Relaxed crystal structures

In4Se5S (C2/m), relaxed in r2SCAN:
{"group": "C2/m", "cell": {"a": 16.996, "b": 3.93, "c": 8, "beta": 106.22}, "sites": [["In", "4i", 0.1698, 0, 0.617], ["In", "4i", 0.4962, 0, 0.2394], ["Se", "2a", 0, 0, 0], ["Se", "4i", 0.3351, 0, 0.1559], ["Se", "4i", 0.3396, 0, 0.6297], ["S", "2c", 0, 0, 0.5]]}

In4Se5S (P1), relaxed in r2SCAN:
{"group": "P1", "cell": {"a": 7.115, "b": 7.118, "c": 7.121, "alpha": 99.4, "beta": 109.03, "gamma": 60.36}, "sites": [["In", "1a", 0.583, 0.833, 0], ["In", "1a", 0.212, 0.5125, -0.0048], ["In", "1a", 0.4162, 0.1724, 0.499], ["In", "1a", 0.7226, 0.4878, 0.4937], ["Se", "1a", 0.2439, 0.1601, 0.1103], ["Se", "1a", 0.622, 0.4715, 0.1032], ["Se", "1a", 0.95, 0.8461, 0.1477], ["Se", "1a", 0.4073, 0.8421, 0.6103], ["Se", "1a", 0.0926, 0.5282, 0.6052], ["S", "1a", 0.7738, 0.1721, 0.6318]]}

Cd4TeSe2S (I-42m), relaxed in r2SCAN:
{"group": "I-42m", "cell": {"a": 6.174, "c": 12.307}, "sites": [["Cd", "8i", 0.232, 0.232, 0.6265], ["Te", "2a", 0, 0, 0], ["Se", "4d", 0, 0.5, 0.25], ["S", "2b", 0, 0, 0.5]]}

RbAuSeS2 (C2/c), relaxed in r2SCAN:
{"group": "C2/c", "cell": {"a": 6.482, "b": 12.673, "c": 7.37, "beta": 105}, "sites": [["Rb", "4e", 0, 0.1424, 0.25], ["Au", "4e", 0, 0.4203, 0.25], ["Se", "4e", 0, 0.8045, 0.25], ["S", "8f", 0.2481, 0.4121, 0.0781]]}
